Relaxed point defects in AlSi29NC29 (P31m)

Each is one defect in a periodic cell, named by the atoms that it adds and removes. Nearby atoms may have rearranged, and its site needn't be the most stable one. Unless it was free, the lattice is the bulk crystal's, which may come from another functional.

One interstitial C atom (Al3C88N3Si87, charge +1, atomic moments summing to 0.5 μB), loosely relaxed in r2SCAN:
181
Lattice="7.9958 4.6164 0 0 9.2327 0 0 0 25.2347" pbc="T T T"
Si 2.571 7.519 0.082
C 2.664 1.547 1.91
C 0.003 3.084 1.9
C 5.351 3.103 1.912
C 5.335 6.164 1.906
C 2.659 7.675 1.939
C 7.987 10.769 1.901
N 2.667 4.619 2.005
N 0.028 9.242 1.987
N 5.318 9.243 1.99
Si 7.115 6.169 2.546
Si 7.108 9.234 2.548
Si 4.448 10.799 2.546
Si 7.121 12.323 2.549
Si 1.776 3.091 2.554
Si 4.451 4.626 2.555
Si 1.76 6.137 2.575
Si 4.457 7.7 2.555
Si 1.782 9.245 2.562
C 1.783 3.096 4.429
C 4.438 4.634 4.431
C 1.781 6.157 4.439
C 7.119 6.159 4.425
C 4.449 7.713 4.426
C 1.779 9.246 4.43
C 7.101 9.245 4.425
C 4.453 10.783 4.424
C 7.121 12.33 4.427
Si 0.005 0.009 5.083
Si 2.672 1.55 5.069
Si 0.002 3.086 5.069
Si 5.337 3.091 5.067
Si 2.669 4.622 5.087
Si 5.335 6.164 5.07
Si 2.668 7.7 5.072
Si 5.332 9.244 5.079
Si 7.995 10.779 5.073
C 2.667 1.54 6.95
C 5.332 3.08 6.949
C 0.002 0.001 6.958
C 0 3.079 6.95
C 2.666 4.616 6.961
C 5.333 6.157 6.951
C 2.666 7.695 6.951
C 5.329 9.234 6.956
C 7.995 10.772 6.953
Si 1.778 3.08 7.594
Si 4.445 4.621 7.593
Si 1.778 6.16 7.593
Si 7.109 6.161 7.594
Si 4.443 7.698 7.594
Si 1.78 9.238 7.594
Si 7.108 9.237 7.593
Si 4.444 10.778 7.592
Si 7.109 12.314 7.594
C 1.779 3.085 9.476
C 4.445 4.624 9.475
C 1.779 6.163 9.475
C 7.11 6.163 9.476
C 4.445 7.701 9.475
C 1.78 9.24 9.476
C 7.11 9.24 9.474
C 4.445 10.781 9.474
C 7.11 12.317 9.475
Si 0.001 0.003 10.112
Si 2.667 1.542 10.111
Si 0.001 3.082 10.112
Si 5.332 3.082 10.112
Si 2.667 4.62 10.111
Si 0.001 6.158 10.112
Si 5.332 6.158 10.113
Si 2.667 7.697 10.112
Si 5.332 9.237 10.111
C 2.664 4.611 11.997
C 5.329 6.151 11.998
C 2.664 7.69 11.997
C 7.994 7.689 11.996
C -0.001 9.229 11.997
C 5.328 9.228 11.996
C 2.664 10.766 11.996
C 7.994 10.767 11.997
C 5.329 12.305 11.997
Si 1.776 3.075 12.629
Si 4.442 4.615 12.629
Si 1.777 6.154 12.629
Si 7.107 6.154 12.631
Si 4.442 7.693 12.631
Si 1.777 9.232 12.631
Si 7.107 9.231 12.629
Si 4.441 10.77 12.63
Si 7.107 12.309 12.629
C 1.778 3.08 14.517
C 4.443 4.618 14.517
C 1.777 6.156 14.517
C 7.108 6.157 14.519
C 4.443 7.696 14.519
C 1.777 9.235 14.52
C 7.108 9.235 14.517
C 4.444 10.774 14.518
C 7.108 12.313 14.517
Si 0 3.076 15.147
Si 2.666 4.613 15.146
Si 5.329 6.152 15.149
Si 2.664 7.691 15.148
Si 5.33 9.231 15.147
Si 2.665 10.77 15.147
Si 7.994 10.77 15.146
Si 5.33 12.309 15.149
Si 7.994 13.847 15.148
C 2.662 4.603 17.036
C 5.327 6.146 17.042
C 2.66 7.683 17.041
C 7.993 7.683 17.039
C 5.327 9.224 17.038
C 2.663 10.761 17.04
C 7.99 10.762 17.036
C 5.327 12.301 17.041
C 7.991 13.84 17.04
Si 1.775 3.071 17.666
Si 4.438 4.61 17.668
Si 1.771 6.141 17.657
Si 7.105 6.149 17.667
Si 4.441 7.69 17.663
Si 1.772 9.228 17.664
Si 7.105 9.226 17.662
Si 4.441 10.765 17.668
Si 7.104 12.305 17.667
C 1.768 6.138 19.545
C 1.777 3.074 19.562
C 4.438 4.615 19.564
C 7.105 6.155 19.563
C 4.439 7.695 19.558
C 1.77 9.232 19.56
C 7.107 9.23 19.553
C 4.445 10.771 19.563
C 7.105 12.31 19.564
Si 2.649 7.672 20.145
Si 2.662 4.607 20.193
Si 7.986 4.612 20.189
Si 5.325 6.151 20.183
Si 7.994 7.691 20.182
Si 5.335 9.231 20.184
Si 2.669 10.767 20.18
Si 7.99 10.764 20.179
Si 5.327 12.307 20.198
C 2.617 7.646 22.017
C 2.659 4.598 22.108
C 7.979 4.613 22.105
C 5.312 6.162 22.074
C 7.993 7.686 22.078
C 5.348 9.227 22.085
C 2.662 10.758 22.078
C 7.981 10.758 22.076
C 5.319 12.302 22.091
Si 4.379 7.724 22.649
Si 1.791 9.212 22.63
Si 1.766 3.055 22.712
Si 4.454 4.622 22.714
Si 1.751 6.141 22.69
Si 7.086 6.173 22.707
Si 7.109 9.223 22.706
Si 7.092 12.297 22.712
Si 4.427 10.75 22.753
C 3.56 8.843 24.141
C 1.721 3.02 24.606
C 4.524 4.677 24.611
C 1.69 6.171 24.593
C 7.085 6.233 24.61
C 4.315 7.601 24.639
C 2.065 9.188 24.569
C 7.147 9.23 24.602
C 4.436 10.98 24.642
C 7.114 12.276 24.61
Si 2.709 1.637 25.225
Si 5.38 3.178 25.206
Al 2.674 4.598 25.177
Si 5.352 6.166 25.209
Si 7.986 7.713 25.188
Al 0.064 9.238 25.161
Al 5.321 9.325 25.204
Si 7.958 10.759 25.185

One interstitial C atom (Al3C88N3Si87, charge +3, atomic moments summing to 0.5 μB), loosely relaxed in r2SCAN:
181
Lattice="7.9958 4.6164 0 0 9.2327 0 0 0 25.2347" pbc="T T T"
Si 2.579 1.684 0.038
Si 2.585 7.551 0.033
Al 5.514 9.225 0.105
C 2.654 1.546 1.903
C 0.003 3.077 1.885
C 5.321 6.158 1.879
C 2.662 7.674 1.901
C 7.993 10.758 1.884
C 5.329 12.291 1.878
N 2.661 4.613 1.982
N 0.016 9.229 1.957
N 5.336 9.228 2.007
Si 4.436 4.61 2.55
Si 7.111 6.162 2.548
Si 7.117 12.302 2.546
Si 1.768 3.094 2.575
Si 1.763 6.14 2.574
Si 4.442 7.684 2.574
Si 1.773 9.227 2.563
Si 7.135 9.228 2.586
Si 4.437 10.78 2.574
C 1.78 3.089 4.426
C 4.438 4.621 4.411
C 1.781 6.152 4.426
C 7.113 6.153 4.41
C 4.445 7.703 4.421
C 1.774 9.237 4.415
C 7.104 9.237 4.431
C 4.445 10.77 4.421
C 7.112 12.32 4.409
Si 2.664 1.54 5.079
Si 0 3.076 5.082
Si 5.332 3.08 5.072
Si 2.667 4.617 5.09
Si 7.995 4.616 5.081
Si 0 6.157 5.081
Si 5.332 6.153 5.073
Si 2.664 7.693 5.079
Si 5.331 9.233 5.09
C 5.33 6.149 6.94
C 2.663 7.689 6.944
C 7.993 7.687 6.946
C 5.328 9.227 6.95
C 2.663 10.766 6.944
C 7.993 10.768 6.945
C 5.329 12.306 6.94
C 7.993 13.844 6.945
C 2.665 4.611 6.951
Si 1.776 3.075 7.595
Si 4.443 4.615 7.594
Si 1.776 6.155 7.595
Si 7.106 6.153 7.595
Si 4.441 7.69 7.593
Si 1.776 9.231 7.593
Si 7.107 9.232 7.594
Si 4.441 10.772 7.593
Si 7.106 12.309 7.595
C 1.778 3.082 9.468
C 4.444 4.621 9.467
C 1.778 6.159 9.467
C 7.108 6.159 9.467
C 4.443 7.698 9.465
C 1.778 9.237 9.466
C 7.109 9.237 9.467
C 4.443 10.776 9.465
C 7.108 12.314 9.467
Si 0 0 10.105
Si 2.665 1.539 10.105
Si 0 3.078 10.106
Si 5.33 3.078 10.104
Si 2.665 4.617 10.106
Si 0 6.155 10.106
Si 5.33 6.156 10.105
Si 2.665 7.694 10.105
Si 5.33 9.233 10.104
C 2.663 4.611 11.988
C 5.328 6.15 11.986
C 2.663 7.689 11.986
C 7.993 7.689 11.988
C 5.328 9.228 11.986
C 2.663 10.767 11.986
C 7.993 10.767 11.987
C 5.328 12.306 11.986
C 7.993 13.844 11.986
Si 1.776 3.076 12.615
Si 4.442 4.615 12.615
Si 1.776 6.154 12.614
Si 7.106 6.154 12.615
Si 4.441 7.693 12.613
Si 1.776 9.232 12.614
Si 7.106 9.231 12.615
Si 4.441 10.771 12.613
Si 7.106 12.309 12.615
C 1.777 3.082 14.506
C 4.443 4.621 14.506
C 1.778 6.16 14.506
C 7.108 6.16 14.506
C 4.443 7.698 14.505
C 1.778 9.238 14.505
C 7.109 9.238 14.506
C 4.443 10.777 14.505
C 7.108 12.315 14.506
Si -0.001 0.001 15.122
Si 2.665 1.54 15.122
Si -0.001 3.078 15.124
Si 5.331 3.079 15.123
Si 2.665 4.617 15.123
Si 0 6.157 15.123
Si 5.33 6.156 15.123
Si 2.665 7.695 15.122
Si 5.33 9.234 15.121
C 2.663 4.612 17.022
C 5.329 6.149 17.025
C 2.662 7.689 17.024
C 7.993 7.689 17.024
C 5.328 9.228 17.022
C 2.663 10.768 17.024
C 7.993 10.768 17.024
C 5.329 12.307 17.025
C 7.992 13.845 17.024
Si 1.775 3.079 17.629
Si 4.439 4.616 17.632
Si 1.775 6.152 17.629
Si 7.107 6.153 17.633
Si 4.442 7.693 17.626
Si 1.773 9.232 17.626
Si 7.107 9.232 17.629
Si 4.442 10.771 17.627
Si 7.107 12.311 17.633
C 1.775 3.087 19.537
C 4.439 4.622 19.546
C 1.776 6.155 19.537
C 7.109 6.159 19.549
C 4.444 7.698 19.538
C 1.772 9.238 19.54
C 7.109 9.238 19.537
C 4.445 10.778 19.539
C 7.109 12.316 19.548
Si 2.661 1.546 20.117
Si 5.331 3.082 20.137
Si 7.992 4.617 20.149
Si 0 6.154 20.142
Si 5.33 6.154 20.138
Si 2.66 7.689 20.116
Si 7.995 7.697 20.142
Si 5.336 9.234 20.127
Si 2.663 4.617 20.152
C 2.656 1.544 22.03
C 2.655 7.68 22.03
C 5.331 3.079 22.062
C 2.663 4.612 22.08
C 7.989 4.612 22.102
C 5.328 6.147 22.063
C 7.992 7.691 22.051
C 5.336 9.229 22.055
C 7.992 10.765 22.052
Si 4.43 7.69 22.575
Si 1.794 9.231 22.576
Si 4.432 10.777 22.576
Si 1.765 3.075 22.66
Si 4.446 4.615 22.673
Si 1.764 6.157 22.662
Si 7.102 6.175 22.676
Si 7.118 9.232 22.664
Si 7.103 12.289 22.677
C 4.292 7.823 24.528
C 2.085 9.229 24.541
C 3.628 9.247 24.542
C 4.306 10.665 24.531
C 1.718 3.05 24.564
C 4.514 4.615 24.583
C 1.716 6.192 24.566
C 7.079 6.242 24.585
C 7.211 9.233 24.563
C 7.084 12.236 24.585
Si 0.002 3.094 25.183
Al 2.658 4.618 25.185
Si 0.002 6.139 25.182
Si 5.37 6.133 25.208
Al 0.008 9.234 25.177
Si 5.363 12.314 25.204

One interstitial C atom (Al3C88N3Si87, charge -1, atomic moments summing to 0.5 μB), loosely relaxed in r2SCAN:
181
Lattice="7.9958 4.6164 0 0 9.2327 0 0 0 25.2347" pbc="T T T"
N 0.578 0.544 1.811
C 7.377 4.472 1.915
C 5.235 6.227 1.886
C 2.659 7.689 1.894
C 7.958 7.727 1.887
C 7.98 10.71 1.897
C 2.782 10.825 1.891
C 5.266 12.265 1.897
N 2.651 4.623 1.995
N 5.319 9.238 2
Si 1.765 3.061 2.505
Si 4.452 4.62 2.509
Si 1.756 6.163 2.524
Si 7.037 6.168 2.461
Si 4.416 7.708 2.522
Si 7.104 9.211 2.523
Si 1.995 9.288 2.541
Si 4.456 10.787 2.538
Si 6.997 12.14 2.569
C 1.78 3.071 4.41
C 4.441 4.607 4.412
C 1.777 6.145 4.42
C 7.109 6.14 4.388
C 4.442 7.698 4.419
C 1.8 9.222 4.417
C 7.097 9.219 4.422
C 4.451 10.757 4.432
C 7.098 12.262 4.454
Si 2.666 4.603 5.041
Si 5.337 6.142 5.025
Si 7.992 7.67 5.026
Si 2.668 10.764 5.049
Si 7.993 13.828 5
Si 2.669 7.679 5.051
Si 5.33 9.22 5.062
Si 7.994 10.741 5.062
Si 5.326 12.295 5.058
C 2.665 4.598 6.942
C 5.331 6.138 6.933
C 2.665 7.674 6.946
C 7.995 7.673 6.934
C 0.001 9.212 6.919
C 2.665 10.756 6.944
C 0.003 6.129 6.954
C 5.33 9.215 6.954
C 5.324 12.295 6.952
Si 1.775 3.064 7.567
Si 4.443 4.606 7.569
Si 1.779 6.139 7.573
Si 7.11 6.137 7.558
Si 4.444 7.677 7.57
Si 1.774 9.219 7.562
Si 7.11 9.213 7.573
Si 4.441 10.76 7.575
Si 7.109 12.297 7.562
C 1.779 3.073 9.464
C 4.444 4.613 9.465
C 1.781 6.149 9.467
C 7.11 6.148 9.459
C 4.445 7.687 9.466
C 1.778 9.227 9.461
C 7.11 9.224 9.468
C 4.444 10.766 9.469
C 7.111 12.305 9.461
Si 0.001 3.067 10.094
Si 2.667 4.608 10.096
Si 0.001 6.146 10.093
Si 5.333 6.146 10.094
Si 2.666 7.685 10.093
Si 0.001 9.223 10.092
Si 5.332 9.223 10.096
Si 2.665 10.762 10.093
Si 5.333 12.302 10.093
C -0.001 3.066 11.988
C 2.665 4.605 11.988
C -0.001 6.144 11.987
C 5.331 6.144 11.987
C 2.665 7.683 11.987
C -0.001 9.222 11.986
C 5.33 9.221 11.989
C 2.664 10.76 11.987
C 5.33 12.299 11.986
Si 1.777 3.07 12.62
Si 4.443 4.61 12.62
Si 1.777 6.149 12.62
Si 7.108 6.148 12.62
Si 4.443 7.687 12.621
Si 1.777 9.226 12.619
Si 7.108 9.226 12.62
Si 4.443 10.765 12.62
Si 7.108 12.303 12.619
C 1.779 3.08 14.51
C 4.445 4.619 14.51
C 1.78 6.157 14.51
C 7.11 6.157 14.511
C 4.445 7.696 14.511
C 1.78 9.235 14.51
C 7.11 9.235 14.511
C 4.444 10.774 14.51
C 7.11 12.312 14.51
Si 0.002 3.076 15.147
Si 2.667 4.615 15.145
Si 0.002 6.155 15.146
Si 5.332 6.154 15.147
Si 2.666 7.693 15.146
Si 0.001 9.232 15.146
Si 5.332 9.232 15.145
Si 2.667 10.771 15.147
Si 5.332 12.31 15.147
C 2.665 4.613 17.032
C 0 6.152 17.034
C 5.33 6.152 17.035
C 2.665 7.69 17.034
C 7.995 7.69 17.035
C -0.001 9.229 17.033
C 5.33 9.229 17.032
C 2.665 10.768 17.035
C 5.33 12.307 17.034
Si 1.779 3.08 17.672
Si 4.441 4.617 17.673
Si 1.778 6.154 17.673
Si 7.109 6.155 17.674
Si 4.443 7.696 17.672
Si 1.776 9.233 17.673
Si 7.107 9.234 17.673
Si 4.444 10.771 17.673
Si 7.109 12.312 17.673
C 1.78 3.089 19.555
C 4.442 4.626 19.557
C 1.782 6.16 19.556
C 7.111 6.163 19.558
C 4.445 7.704 19.555
C 1.777 9.243 19.557
C 7.109 9.242 19.557
C 4.447 10.78 19.556
C 7.112 12.322 19.557
Si 0.001 0.007 20.209
Si 2.667 1.547 20.193
Si 0.003 3.084 20.196
Si 5.333 3.085 20.194
Si 2.667 4.62 20.212
Si 0.003 6.161 20.194
Si 5.33 6.16 20.195
Si 2.666 7.698 20.191
Si 5.332 9.237 20.205
C 0 0.005 22.101
C 2.669 1.544 22.066
C 0.001 3.083 22.07
C 5.332 3.081 22.069
C 2.665 4.616 22.108
C 0.002 6.157 22.069
C 5.325 6.157 22.07
C 2.664 7.691 22.064
C 5.33 9.234 22.093
Si 1.771 3.069 22.735
Si 4.458 4.62 22.737
Si 1.77 6.171 22.733
Si 7.094 6.182 22.725
Si 4.433 7.692 22.725
Si 1.8 9.24 22.717
Si 7.119 9.241 22.726
Si 4.441 10.79 22.725
Si 7.104 12.304 22.727
C 1.738 3.016 24.612
C 4.528 4.623 24.613
C 1.735 6.234 24.61
C 7.046 6.263 24.58
C 4.395 7.645 24.591
C 1.876 9.244 24.571
C 7.187 9.247 24.593
C 4.411 10.856 24.585
C 7.08 12.257 24.594
Al 0.005 0.056 25.141
Al 2.666 4.621 25.182
Si 5.317 6.175 25.19
Si 2.658 7.709 25.176
Si 7.987 7.708 25.187
Al 5.328 9.243 25.167
Si 2.684 10.775 25.185
Si 7.99 10.779 25.184
Si 5.341 12.313 25.194

One interstitial Al atom (Al4C87N3Si87, charge +3), loosely relaxed in r2SCAN:
181
Lattice="7.9958 4.6164 0 0 9.2327 0 0 0 25.2347" pbc="T T T"
Si 2.609 1.629 0.035
Si 2.613 7.606 0.034
Al 5.475 9.229 0.107
C 2.657 1.538 1.911
C 0.002 3.072 1.893
C 5.322 6.156 1.876
C 2.665 7.684 1.911
C 7.992 10.765 1.893
C 5.329 12.296 1.876
N 2.663 4.614 1.987
N 0.007 9.23 1.97
N 5.337 9.23 2.02
Si 4.443 4.611 2.548
Si 7.11 12.307 2.55
Si 1.771 3.089 2.571
Si 1.767 6.146 2.57
Si 7.104 6.159 2.551
Si 4.445 7.683 2.575
Si 1.77 9.229 2.569
Si 7.133 9.229 2.583
Si 4.439 10.783 2.574
C 1.781 3.089 4.427
C 4.439 4.622 4.414
C 1.782 6.154 4.427
C 7.112 6.154 4.416
C 4.447 7.703 4.426
C 1.772 9.238 4.424
C 7.106 9.238 4.434
C 4.447 10.772 4.427
C 7.111 12.321 4.415
Si 2.665 1.541 5.079
Si 0.001 3.076 5.079
Si 5.332 3.082 5.074
Si 2.668 4.618 5.086
Si 7.993 4.618 5.083
Si 0.001 6.16 5.079
Si 5.333 6.153 5.074
Si 2.665 7.695 5.078
Si 5.332 9.234 5.089
C 5.33 6.15 6.945
C 2.663 7.69 6.948
C 7.994 7.688 6.948
C 2.664 10.767 6.948
C 7.994 10.769 6.948
C 5.329 12.307 6.945
C 2.665 4.612 6.953
C 5.329 9.228 6.953
C 7.993 13.844 6.95
Si 1.776 3.076 7.594
Si 4.443 4.616 7.593
Si 1.776 6.155 7.594
Si 7.107 6.154 7.593
Si 4.441 7.692 7.593
Si 1.776 9.232 7.593
Si 7.108 9.232 7.593
Si 4.442 10.772 7.592
Si 7.106 12.309 7.593
C 1.778 3.082 9.471
C 4.444 4.621 9.471
C 1.778 6.16 9.471
C 7.108 6.16 9.471
C 4.443 7.698 9.47
C 1.778 9.237 9.47
C 7.109 9.237 9.47
C 4.443 10.777 9.47
C 7.108 12.315 9.471
Si 0 0.001 10.104
Si 2.665 1.539 10.104
Si 0 3.078 10.104
Si 5.331 3.078 10.105
Si 2.665 4.617 10.104
Si 0 6.156 10.104
Si 5.331 6.156 10.105
Si 2.665 7.695 10.104
Si 5.33 9.233 10.104
C 2.663 4.611 11.991
C 5.328 6.15 11.991
C 2.663 7.689 11.991
C 7.994 7.689 11.99
C 5.329 9.228 11.991
C 2.663 10.767 11.991
C 7.994 10.766 11.991
C 5.329 12.306 11.991
C 7.994 13.844 11.992
Si 1.776 3.076 12.614
Si 4.441 4.615 12.614
Si 1.776 6.154 12.614
Si 7.107 6.155 12.614
Si 4.441 7.693 12.613
Si 1.776 9.231 12.613
Si 7.107 9.231 12.614
Si 4.441 10.77 12.613
Si 7.107 12.308 12.614
C 1.777 3.082 14.51
C 4.442 4.621 14.511
C 1.778 6.16 14.51
C 7.109 6.16 14.511
C 4.443 7.699 14.51
C 1.779 9.237 14.51
C 7.108 9.237 14.51
C 4.443 10.775 14.51
C 7.109 12.314 14.511
Si 0.001 0.001 15.12
Si 2.665 1.54 15.123
Si 0 3.08 15.123
Si 5.33 3.077 15.121
Si 2.663 4.617 15.122
Si 0 6.154 15.123
Si 5.33 6.157 15.121
Si 2.665 7.694 15.123
Si 5.33 9.233 15.123
C 2.659 4.611 17.028
C 5.328 6.15 17.027
C 2.662 7.688 17.032
C 7.994 7.692 17.03
C 5.328 9.228 17.031
C 2.662 10.768 17.032
C 7.995 10.763 17.03
C 5.328 12.305 17.027
C 7.994 13.844 17.025
Si 1.775 3.078 17.637
Si 4.435 4.615 17.622
Si 1.775 6.152 17.638
Si 7.11 6.156 17.623
Si 4.441 7.693 17.627
Si 1.774 9.231 17.627
Si 7.104 9.232 17.639
Si 4.441 10.769 17.628
Si 7.109 12.306 17.623
C 4.434 4.621 19.528
C 7.113 6.162 19.531
C 7.113 12.311 19.53
C 1.776 3.084 19.558
C 1.777 6.157 19.558
C 4.444 7.694 19.552
C 1.771 9.237 19.55
C 7.103 9.237 19.561
C 4.444 10.779 19.553
Si 2.661 1.539 20.128
Si 5.341 3.097 20.106
Si 7.977 4.616 20.124
Si 5.342 6.136 20.106
Si 2.662 7.695 20.129
Si 5.324 9.232 20.14
Si 2.665 4.617 20.167
Si 7.993 7.694 20.158
Si 7.994 10.773 20.159
C 5.364 3.131 22.014
C 7.937 4.612 22.049
C 5.368 6.088 22.014
C 2.67 4.612 22.09
C 2.669 7.701 22.073
C 7.988 7.687 22.065
C 5.297 9.227 22.113
C 2.669 10.754 22.075
C 7.989 10.768 22.065
Si 4.5 7.542 22.547
Si 4.494 10.919 22.545
Si 1.65 9.233 22.576
Si 1.759 3.085 22.718
Si 4.447 4.614 22.704
Si 1.761 6.149 22.718
Si 7.109 6.17 22.707
Si 7.13 9.232 22.725
Si 7.108 12.292 22.706
Al 3.63 9.234 23.761
C 1.73 3.036 24.595
C 4.522 4.616 24.581
C 1.728 6.209 24.596
C 7.071 6.233 24.584
C 4.398 7.663 24.575
C 1.882 9.233 24.573
C 7.216 9.234 24.598
C 4.391 10.809 24.576
C 7.074 12.242 24.584
Si 0.002 3.079 25.198
Al 2.669 4.618 25.201
Al 7.981 4.616 25.189
Si 5.345 6.143 25.184
Si 0.002 6.154 25.197
Si 5.344 12.316 25.183

One interstitial Al atom (Al4C87N3Si87, charge +2, atomic moments summing to 0.4 μB), loosely relaxed in r2SCAN:
181
Lattice="7.9958 4.6164 0 0 9.2327 0 0 0 25.2347" pbc="T T T"
Si 2.601 1.636 0.048
Si 2.605 7.603 0.046
Al 5.495 9.229 0.119
C 2.66 1.544 1.921
C 0 3.075 1.895
C 5.328 6.155 1.885
C 2.662 7.685 1.921
C 7.994 10.768 1.895
C 5.33 12.305 1.884
N 2.662 4.612 1.989
N 0 9.228 1.981
N 5.339 9.228 2.028
Si 1.769 3.092 2.566
Si 4.449 4.617 2.55
Si 1.768 6.145 2.567
Si 7.105 6.156 2.551
Si 4.444 7.678 2.57
Si 1.764 9.234 2.56
Si 7.135 9.233 2.58
Si 4.444 10.788 2.567
Si 7.105 12.311 2.553
C 1.78 3.092 4.429
C 4.438 4.623 4.419
C 1.781 6.154 4.429
C 7.111 6.156 4.42
C 4.446 7.704 4.428
C 1.771 9.24 4.423
C 7.107 9.239 4.435
C 4.447 10.774 4.427
C 7.112 12.321 4.421
Si 2.664 1.543 5.073
Si 0.001 3.078 5.077
Si 5.333 3.083 5.072
Si 2.667 4.619 5.085
Si 7.993 4.619 5.08
Si 0.001 6.16 5.077
Si 5.333 6.154 5.072
Si 2.664 7.696 5.074
Si 5.331 9.236 5.084
C 5.329 6.151 6.946
C 2.663 7.691 6.947
C 7.994 7.69 6.949
C 2.663 10.768 6.947
C 7.994 10.769 6.949
C 5.329 12.307 6.946
C 2.664 4.613 6.954
C 5.328 9.23 6.953
C 7.994 13.846 6.951
Si 1.776 3.077 7.592
Si 4.442 4.616 7.591
Si 1.776 6.156 7.592
Si 7.106 6.155 7.591
Si 4.441 7.693 7.59
Si 1.776 9.233 7.59
Si 7.108 9.233 7.592
Si 4.441 10.773 7.591
Si 7.106 12.31 7.591
C 1.778 3.082 9.47
C 4.444 4.621 9.469
C 1.778 6.161 9.47
C 7.108 6.16 9.469
C 4.443 7.699 9.469
C 1.778 9.238 9.469
C 7.109 9.238 9.469
C 4.443 10.777 9.469
C 7.108 12.315 9.469
Si 0 0.001 10.103
Si 2.665 1.54 10.104
Si 0 3.078 10.104
Si 5.331 3.079 10.104
Si 2.665 4.618 10.103
Si 0 6.157 10.104
Si 5.331 6.156 10.104
Si 2.665 7.695 10.104
Si 5.33 9.234 10.103
C 2.663 4.611 11.987
C 5.328 6.15 11.987
C 2.663 7.689 11.988
C 7.994 7.688 11.988
C 5.328 9.227 11.987
C 2.663 10.766 11.988
C 7.994 10.766 11.988
C 5.328 12.305 11.987
C 7.994 13.844 11.987
Si 1.776 3.076 12.615
Si 4.442 4.615 12.614
Si 1.776 6.154 12.615
Si 7.106 6.153 12.614
Si 4.441 7.692 12.615
Si 1.776 9.231 12.615
Si 7.106 9.231 12.615
Si 4.441 10.77 12.615
Si 7.106 12.309 12.614
C 1.777 3.08 14.505
C 4.443 4.62 14.504
C 1.778 6.159 14.505
C 7.108 6.158 14.504
C 4.443 7.697 14.506
C 1.778 9.236 14.506
C 7.108 9.236 14.505
C 4.443 10.775 14.506
C 7.108 12.314 14.504
Si -0.001 -0.001 15.123
Si 2.665 1.538 15.126
Si -0.001 3.077 15.125
Si 5.331 3.077 15.124
Si 2.665 4.616 15.123
Si -0.001 6.154 15.124
Si 5.331 6.154 15.125
Si 2.665 7.693 15.126
Si 5.33 9.232 15.125
C 2.663 4.61 17.016
C 5.328 6.149 17.022
C 2.662 7.686 17.025
C 7.993 7.687 17.02
C 5.328 9.226 17.024
C 2.662 10.766 17.025
C 7.993 10.765 17.019
C 5.329 12.304 17.021
C 7.994 13.843 17.019
Si 1.774 3.08 17.635
Si 4.436 4.613 17.63
Si 1.773 6.147 17.634
Si 7.109 6.153 17.633
Si 4.442 7.691 17.634
Si 1.773 9.23 17.634
Si 7.108 9.23 17.636
Si 4.442 10.769 17.633
Si 7.109 12.306 17.631
C 1.773 3.088 19.535
C 4.435 4.618 19.53
C 1.774 6.151 19.535
C 7.111 6.158 19.535
C 4.444 7.695 19.544
C 1.773 9.235 19.542
C 7.108 9.234 19.539
C 4.443 10.776 19.543
C 7.113 12.31 19.532
Si 2.656 1.547 20.13
Si 5.339 3.091 20.124
Si 7.984 4.613 20.143
Si 5.337 6.139 20.125
Si 2.657 7.685 20.132
Si 5.335 9.232 20.144
Si -0.001 3.079 20.157
Si 2.659 4.616 20.165
Si 0 6.15 20.156
C 2.651 1.555 22.038
C 5.358 3.118 22.026
C 5.353 6.103 22.025
C 2.653 7.67 22.04
C 2.663 4.611 22.087
C 7.959 4.607 22.061
C 7.99 7.687 22.062
C 5.333 9.229 22.079
C 7.991 10.763 22.06
Si 4.478 7.587 22.563
Si 1.709 9.235 22.593
Si 4.47 10.875 22.553
Si 1.762 3.077 22.699
Si 4.445 4.613 22.695
Si 1.763 6.154 22.697
Si 7.109 6.168 22.701
Si 7.123 9.229 22.705
Si 7.109 12.292 22.698
Al 3.632 9.236 23.898
C 1.731 3.038 24.592
C 4.521 4.618 24.583
C 1.73 6.21 24.591
C 7.071 6.234 24.588
C 4.407 7.651 24.603
C 1.862 9.237 24.61
C 7.222 9.235 24.591
C 4.398 10.822 24.604
C 7.072 12.24 24.586
Si 0.004 3.081 25.189
Si 5.345 3.091 25.185
Al 2.667 4.62 25.188
Al 7.974 4.616 25.188
Si 5.348 6.14 25.186
Si 0.006 6.155 25.188
